Relaxed crystal structures

Si2O3S (P21), relaxed in r2SCAN+rVV10:
{"group": "P2_1", "cell": {"a": 5.448, "b": 6.999, "c": 4.959, "beta": 90.21}, "sites": [["Si", "2a", 0.3511, 0, 0.3059], ["Si", "2a", 0.7778, 0.2603, 0.1931], ["S", "2a", 0.1648, 0.2544, 0.199], ["O", "2a", 0.698, 0.4354, 0.3877], ["O", "2a", 0.6363, 0.0667, 0.2771], ["O", "2a", 0.2973, 0.8193, 0.1125]]}

B2PS (P-3m1), relaxed in r2SCAN+rVV10:
{"group": "P-3m1", "cell": {"a": 3.14, "c": 11.966}, "sites": [["B", "2c", 0, 0, 0.0737], ["P", "2d", "2/3", "1/3", 0.1284], ["B", "2d", "2/3", "1/3", 0.2897], ["S", "2d", "1/3", "2/3", 0.3578]]}

B3P2S (R-3m), relaxed in r2SCAN+rVV10:
{"group": "R-3m", "cell": {"a": 3.165, "c": 51.633}, "sites": [["B", "6c", 0, 0, 0.0171], ["P", "6c", 0, 0, 0.6964], ["B", "6c", 0, 0, 0.7347], ["P", "6c", 0, 0, 0.4137], ["B", "6c", 0, 0, 0.4511], ["S", "6c", 0, 0, 0.1334]]}

B2PS (P-3m1), relaxed in r2SCAN+rVV10:
{"group": "P-3m1", "cell": {"a": 3.139, "c": 23.841}, "sites": [["S", "2d", "1/3", "2/3", 0.0703], ["B", "2d", "2/3", "1/3", 0.1049], ["B", "2d", "2/3", "1/3", 0.1771], ["P", "2c", 0, 0, 0.2044], ["B", "2c", 0, 0, 0.2872], ["P", "2d", "1/3", "2/3", 0.3141], ["B", "2d", "1/3", "2/3", 0.3952], ["S", "2d", "2/3", "1/3", 0.4291]]}

B2O2S (Cm), relaxed in r2SCAN+rVV10:
{"group": "Cm", "cell": {"a": 9.019, "b": 15.591, "c": 4.286, "beta": 131.95}, "sites": [["B", "4b", 0.4169, 0.0922, 0], ["B", "4b", 0.6608, 0.1625, 0.035], ["B", "4b", 0.4443, 0.2445, 0.0508], ["O", "4b", 0.6003, 0.2407, 0.0617], ["O", "4b", 0.3582, 0.1707, 0.0363], ["O", "4b", 0.5646, 0.0889, -0.0119], ["S", "2a", 0.286, 0, -0.0263], ["S", "4b", 0.8674, 0.1476, 0.0539]]}

SO2F2 (Fmm2), relaxed in r2SCAN+rVV10:
{"group": "Fmm2", "cell": {"a": 5.897, "b": 6.142, "c": 7.534}, "sites": [["S", "4a", 0, 0, 0], ["O", "8d", 0.2112, 0, 0.0875], ["F", "8c", 0, 0.1869, 0.8636]]}

CF4 (I-42m), relaxed in r2SCAN+rVV10:
{"group": "I-42m", "cell": {"a": 4.139, "c": 7.033}, "sites": [["C", "2a", 0, 0, 0], ["F", "8i", 0.1848, 0.1848, 0.1086]]}
